Relaxed structures from a DFT study of anatase TiO2 with 1 Sr for Ti and 2 Ta for Ti in 8 formula units; lowest arrangement found, stress-free

They can include metastable forms, forms that only their symmetry keeps from distorting, and reference structures, such as a clean host or a free molecule. Many lattices were held, and may come from another functional. Learned potentials proposed many of the starting structures, and made any amorphous part.

A crystal, started in the anatase structure (16 O, 1 Sr, 2 Ta and 5 Ti atoms), loosely relaxed in PBEsol with the lattice free:
24
Lattice="3.8135 3.8137 -0.0058 3.8112 -3.812 -0.02 0.009 -0.0118 -10.7332" pbc="T T T"
Ti 0.169 -0.036 -10.472
Ta 3.911 -0.036 -10.477
O 1.91 -0.036 -10.4
O 3.812 -1.955 -10.044
O 3.819 1.884 -10.04
O 3.863 -0.031 -8.448
O 3.791 3.775 -8.421
Ti 3.741 -2.013 -8.055
Ti 3.812 1.871 -8.048
O 5.721 -1.889 -7.664
O 5.717 1.852 -7.679
O 3.801 -1.946 -6.066
O 3.828 1.89 -6.057
O 1.925 -0.028 -5.69
Ti 1.909 -1.769 -5.616
Ta 5.719 -1.838 -5.636
O 5.722 -0.005 -5.177
O 1.903 -1.558 -3.632
O 1.905 1.548 -3.649
Ti 1.9 -0.025 -2.679
Sr 5.749 0.015 -2.691
O 0.368 -0.02 -1.723
O 3.473 -0.021 -1.71
O 5.734 -0.02 -0.206

A crystal, started in the anatase structure (16 O, 1 Sr, 2 Ta and 5 Ti atoms), loosely relaxed in PBEsol with the lattice free:
24
Lattice="3.8142 3.7959 0.0002 3.8285 -3.8102 0.0513 -0.0644 0.0624 -10.4561" pbc="T T T"
O 3.713 -2.308 -9.618
O 3.727 2.36 -9.611
O 3.716 0.038 -8.075
Ta 3.798 1.984 -7.709
Ta 3.806 -1.908 -7.635
O 0.323 0.06 -7.508
O 5.74 -1.647 -7.224
O 5.725 1.745 -7.243
O 3.798 -1.696 -5.612
O 3.787 1.866 -5.635
Ti 1.847 -1.782 -5.124
Ti 5.713 -1.777 -5.096
O 1.801 0.094 -4.845
O 5.826 0.086 -4.78
O 5.586 2.005 -3.256
O 5.78 -1.794 -3.221
Ti 1.984 0.09 -2.793
Ti 5.784 0.092 -2.755
O 3.767 0.153 -2.516
O 3.753 -3.357 -2.345
O 1.666 -0.339 -0.959
O 5.852 -0.378 -0.882
Ti 7.578 -0.012 -0.356
Sr 3.744 -0.021 -0.036

A crystal, started in the anatase structure (16 O, 1 Sr, 2 Ta and 5 Ti atoms), relaxed in PBEsol with the lattice free:
24
Lattice="3.7941 3.8372 0.0246 3.7819 -3.8254 0.0418 -0.0837 0.0209 -10.5174" pbc="T T T"
Ti 0.052 0.021 -10.299
Ta 3.749 0.032 -10.299
O 1.78 0.004 -10.104
O 3.675 1.955 -9.85
O 3.686 -1.895 -9.841
O 3.791 0.046 -8.244
O 7.312 0.045 -8.191
Ti 3.589 -1.955 -7.873
Ti 3.666 1.919 -7.873
O 1.737 -1.763 -7.452
O 5.53 -1.981 -7.405
O 3.589 -1.774 -5.885
O 3.631 1.899 -5.879
Ta 5.513 -1.806 -5.377
Ti 5.528 2.044 -5.368
O 5.449 0.081 -5.066
O 1.42 0.059 -5.019
O 2.188 -1.672 -3.547
O 2.144 1.806 -3.501
Ti 1.916 0.04 -2.898
Sr 5.764 0.099 -2.531
O 0.501 0.01 -1.785
O 3.395 0.039 -1.707
O 5.699 0.016 -0.152

A crystal, started in the anatase structure (16 O, 1 Sr, 2 Ta and 5 Ti atoms), relaxed in r2SCAN+rVV10 with the lattice free:
24
Lattice="3.7849 3.8172 0.0223 3.7698 -3.8028 0.0735 -0.124 0.0675 -10.5646" pbc="T T T"
Ti 0.02 0.04 -10.348
Ta 3.702 0.059 -10.337
O 1.745 -0.111 -10.136
O 3.733 -1.868 -9.86
O 3.541 1.962 -9.883
O 3.761 0.074 -8.276
O 7.237 0.078 -8.202
Ti 3.549 -1.888 -7.887
Ti 3.61 1.957 -7.901
O 1.688 -1.704 -7.467
O 1.703 1.843 -7.461
O 3.534 -1.698 -5.909
O 3.571 1.906 -5.908
Ta 5.45 -1.776 -5.362
Ti 5.471 2.061 -5.387
O 5.387 0.121 -5.056
O 1.311 0.101 -5.009
O 2.238 -1.603 -3.582
O 2.169 1.834 -3.524
Ti 1.928 0.084 -2.897
Sr 5.768 0.166 -2.523
O 0.515 0.028 -1.781
O 3.401 0.065 -1.698
O 5.692 0.043 -0.134

A crystal, started in the anatase structure (16 O, 1 Sr, 2 Ta and 5 Ti atoms), relaxed in LDA with the lattice free:
24
Lattice="3.7448 3.7824 0.0171 3.7282 -3.7666 0.0936 -0.1444 0.102 -10.4938" pbc="T T T"
Ti -0.029 0.057 -10.287
Ta 3.618 0.075 -10.272
O 1.704 -0.192 -10.105
O 3.733 -1.843 -9.778
O 3.438 1.956 -9.812
O 3.69 0.09 -8.215
O 7.153 0.097 -8.145
Ti 3.561 1.975 -7.851
Ti 3.512 -1.833 -7.824
O 1.656 -1.679 -7.4
O 1.67 1.849 -7.401
O 3.477 -1.655 -5.861
O 3.518 1.937 -5.869
Ta 5.368 -1.736 -5.289
Ti 5.393 2.055 -5.338
O 5.283 0.162 -4.983
O 1.267 0.134 -4.929
O 2.237 -1.558 -3.559
O 2.164 1.865 -3.49
Ti 1.904 0.119 -2.888
Sr 5.71 0.213 -2.491
O 0.51 0.053 -1.764
O 3.369 0.089 -1.695
O 5.645 0.032 -0.134
